Computed properties of Nb4CuAl (I422)

Nb4CuAl was derived from Ta4CuGa (I422; itself a constructed crystal) by replacing Ta by Nb, then replacing Ga by Al.

Structure relaxed by r2SCAN in our DFT code. Relaxed separately: the hybrid HSE06 (our DFT code), PBEsol (our DFT code) and the machine-learned potential SevenNet-0.

Computing times, on virtual CPUs of a shared AMD EPYC server
Method | k-points | One run
r2SCAN (our DFT code) | 8×8×8 | 38 s on 1 CPU
PBEsol (our DFT code) | 8×8×8 | 42 s on 1 CPU
SCAN (GPAW) | 8×8×8 | not given
SCAN+rVV10 (VASP) | 8×8×8 | not given
HSE06 (our DFT code) | 7×7×7 | 37 s on 4 CPUs
SevenNet-0 | n/a | under 1 s on 1 CPU
PBEsol+DMFT (w2dynamics) | 10×10×10 | not given
One run is the wall time to compute the 6-atom cell from scratch, at fixed geometry with those k-points, plus any analysis of its bands, orbitals and charges, which differs between methods. DMFT's k-points and times are for primitive cells, which can have fewer atoms, and one run covers its bands and all the iterations of its loop.

HSE06 tends to make a metal's bands too wide and its moments too large, so a GGA is often nearer to measurement. The density of states is a broadened average over interpolated bands, and can be 20% or more from the value at the Fermi level itself.

Tetragonal, I422 (No. 97), with a = 6.281 Å, c = 5.077 Å
Cu 2a (0, 0, 0)
Al 2b (0, 0, 1/2)
Nb 8j (0.154, 0.346, 1/4)

At 0 K, r2SCAN finds no imaginary vibration at the zone centre.

Formation energy (eV/atom): r2SCAN gives −0.074, HSE06 gives −0.044, PBEsol gives −0.035, SevenNet-0 gives −0.069
Volume per atom (Å³): r2SCAN gives 16.69, HSE06 gives 16.57, PBEsol gives 16.33, SevenNet-0 gives 16.73
Bulk modulus (GPa): HSE06 gives 178, PBEsol gives 177, SevenNet-0 gives 169
Density of states at E_F (states/eV per atom): r2SCAN gives 0.81, HSE06 gives 0.62, PBEsol gives 0.88
Shear modulus (GPa): HSE06 gives 85, PBEsol gives 81, SevenNet-0 gives 25
Debye temperature from elasticity (K): HSE06 gives 433, PBEsol gives 422, SevenNet-0 gives 239
Highest phonon at Γ (cm⁻¹): r2SCAN gives 404, HSE06 gives 407, PBEsol gives 405, SevenNet-0 gives 289

It has no band gap in r2SCAN, and the states at the Fermi level are mainly Nb d. It has none in HSE06 either. Dynamical mean-field theory (PBEsol+DMFT in w2dynamics; U = 9.4 eV and J = 0.98 eV on Cu d; U = 3 eV and J = 0.48 eV on Nb d) describes the paramagnet at 600 K. Such results depend on U and J. The paramagnet is a Fermi liquid. It has a mass enhancement of 1.1 and no large unscreened d moment.